Relaxed crystal structures

La4Ac2B2N7 (C2/m), relaxed in PBEsol:
{"group": "C2/m", "cell": {"a": 14.255, "b": 3.697, "c": 9.091, "beta": 95.72}, "sites": [["La", "4i", 0.4464, 0, 0.2176], ["Ac", "4i", 0.7105, 0, 0.1692], ["La", "4i", 0.1296, 0, 0.4771], ["B", "4i", 0.0589, 0, 0.0456], ["N", "4i", 0.0712, 0, 0.2093], ["N", "4i", 0.1392, 0, 0.955], ["N", "4i", 0.7088, 0, 0.6513], ["N", "2d", 0, 0.5, 0.5]]}
